Relaxed structures from a DFT study of gaseous GaMe; name: methylgallium

They can include metastable forms and fragments. An ion may have rearranged or come apart. Learned potentials proposed many of the starting structures.

The neutral form of GaMe (1 C, 1 Ga and 3 H atoms, singlet), relaxed in ωB97X-D3(BJ):
5
pbc="F F F"
Ga -1.056 0.794 1.31
C 0.095 -0.071 -0.117
H -0.23 0.224 -1.123
H 1.147 0.219 -0.01
H 0.044 -1.165 -0.06

The cation of GaMe (1 C, 1 Ga and 3 H atoms, charge +1, doublet), relaxed in ωB97X-D3(BJ):
5
pbc="F F F"
Ga -1.034 0.758 1.288
C 0.146 -0.107 -0.181
H -0.258 0.291 -1.113
H 1.154 0.235 0.054
H -0.008 -1.178 -0.047
